Relaxed point defects in YNiAl2 (Cmcm)

Each is one defect in a periodic cell, named by the atoms that it adds and removes. Nearby atoms may have rearranged, and its site needn't be the most stable one. Unless it was free, the lattice is the bulk crystal's, which may come from another functional.

One Y vacancy (Al24Ni12Y11), relaxed in r2SCAN+rVV10:
47
Lattice="0 10.2537 0 6.0369 -5.1269 -6.8197 -6.0369 5.1269 -6.8197" pbc="T T T"
Al 0 1.788 -13.237
Ni 0 7.322 -11.934
Al 0 1.788 -10.632
Al -2.03 6.758 -10.61
Al 2.03 6.758 -10.61
Al -1.973 3.527 -9.906
Al 1.973 3.527 -9.906
Al 0 8.559 -9.842
Y 0 5.71 -8.568
Y 2 0.619 -8.539
Ni 0 2.918 -8.492
Ni 4.019 2.923 -8.523
Y -4.036 5.746 -8.51
Y 4.036 5.746 -8.51
Ni -2.018 8.05 -8.526
Ni 2.018 8.05 -8.526
Y -2 10.873 -8.539
Ni -4.019 13.177 -8.523
Al -2.018 3.484 -7.209
Al 2.018 3.484 -7.209
Al 0 8.599 -7.201
Al 4.063 -1.6 -7.143
Al -4.063 8.654 -7.143
Al -2.001 6.786 -6.453
Al 2.001 6.786 -6.453
Al 0 1.647 -6.435
Al 4.007 1.631 -6.44
Al -4.007 11.885 -6.44
Ni 3.99 -2.96 -5.115
Y 2 -0.605 -5.115
Ni -2.011 2.223 -5.115
Ni 2.011 2.223 -5.115
Y -4.054 4.514 -5.115
Y 0 4.52 -5.115
Y 4.054 4.514 -5.115
Ni -3.99 7.294 -5.115
Ni 0 7.342 -5.115
Y -2 9.649 -5.115
Al 0 1.647 -3.795
Al -2.001 6.786 -3.777
Al 2.001 6.786 -3.777
Al -2.018 3.484 -3.02
Al 2.018 3.484 -3.02
Al 0 8.599 -3.028
Ni 0 2.918 -1.737
Y 0 5.71 -1.662
Al 0 8.559 -0.387

One Ni vacancy (Al24Ni11Y12), relaxed in r2SCAN+rVV10:
47
Lattice="0 10.2537 0 6.0369 -5.1269 -6.8197 -6.0369 5.1269 -6.8197" pbc="T T T"
Al 0 1.766 -13.234
Y 0 4.687 -11.934
Al 0 1.766 -10.635
Al -2.087 6.709 -10.56
Al 2.087 6.709 -10.56
Al -2.012 3.514 -9.855
Al 2.012 3.514 -9.855
Al 0 8.47 -9.872
Y 1.94 0.596 -8.586
Y -1.94 10.85 -8.586
Ni 0 2.916 -8.517
Ni 4.022 2.903 -8.51
Y -4.097 5.723 -8.464
Y 0 5.713 -8.461
Y 4.097 5.723 -8.464
Ni -2.015 8.03 -8.539
Ni 2.015 8.03 -8.539
Ni -4.022 13.157 -8.51
Al 4.025 -1.613 -7.195
Al -2.011 3.463 -7.2
Al 2.011 3.463 -7.2
Al -4.025 8.641 -7.195
Al 0 8.591 -7.202
Al 3.949 1.582 -6.49
Al -3.949 11.836 -6.49
Al 0 1.645 -6.442
Al -2.031 6.788 -6.442
Al 2.031 6.788 -6.442
Ni 4.022 -2.9 -5.115
Y 2.003 -0.607 -5.115
Ni -2.016 2.217 -5.115
Ni 2.016 2.217 -5.115
Y -4.024 4.513 -5.115
Y 0 4.51 -5.115
Y 4.024 4.513 -5.115
Ni 0 7.328 -5.115
Ni -4.022 7.354 -5.115
Y -2.003 9.646 -5.115
Al 0 1.645 -3.788
Al -2.031 6.788 -3.787
Al 2.031 6.788 -3.787
Al -2.011 3.463 -3.03
Al 2.011 3.463 -3.03
Al 0 8.591 -3.028
Y 0 5.713 -1.769
Ni 0 2.916 -1.712
Al 0 8.47 -0.358

One Al vacancy (Al23Ni12Y12), relaxed in r2SCAN+rVV10:
47
Lattice="0 10.2537 0 6.0369 -5.1269 -6.8197 -6.0369 5.1269 -6.8197" pbc="T T T"
Y 0 4.43 -11.986
Ni 0 7.264 -11.928
Al 0 1.669 -10.634
Al -2.026 6.737 -10.594
Al 2.026 6.737 -10.594
Al 0 8.555 -9.854
Al -2.002 3.494 -9.836
Al 2.002 3.494 -9.836
Y 1.986 0.606 -8.534
Ni 0 2.907 -8.499
Ni 4.014 2.916 -8.532
Y 0 5.718 -8.531
Y -4.112 5.763 -8.467
Y 4.112 5.763 -8.467
Ni -2.001 8.026 -8.527
Ni 2.001 8.026 -8.527
Y -1.986 10.86 -8.534
Ni -4.014 13.169 -8.532
Al 3.993 -1.62 -7.203
Al -2.021 3.482 -7.188
Al 2.021 3.482 -7.188
Al -3.993 8.634 -7.203
Al 0 8.573 -7.192
Al 0 1.643 -6.428
Al 4.006 1.619 -6.444
Al -2.019 6.745 -6.45
Al 2.019 6.745 -6.45
Al -4.006 11.873 -6.444
Ni 4.007 -2.895 -5.098
Y 2.007 -0.624 -5.098
Ni -2.014 2.206 -5.111
Ni 2.014 2.206 -5.111
Y -4.057 4.513 -5.11
Y 0 4.511 -5.13
Y 4.057 4.513 -5.11
Ni 0 7.32 -5.104
Ni -4.007 7.359 -5.098
Y -2.007 9.629 -5.098
Al 0 1.66 -3.775
Al -2.019 6.759 -3.783
Al 2.019 6.759 -3.783
Al -2.037 3.459 -3.034
Al 2.037 3.459 -3.034
Al 0 8.585 -3.019
Ni 0 2.967 -1.674
Y 0 5.704 -1.701
Al 0 8.504 -0.373
